Relaxed crystal structures

NbV2N (C2221), relaxed in PBEsol:
{"group": "C222_1", "cell": {"a": 4.64, "b": 9.105, "c": 4.632}, "sites": [["Nb", "4a", 0.2752, 0, 0], ["V", "8c", 0.7965, 0.1762, 0.0346], ["N", "4b", 0, 0.3371, 0.25]]}
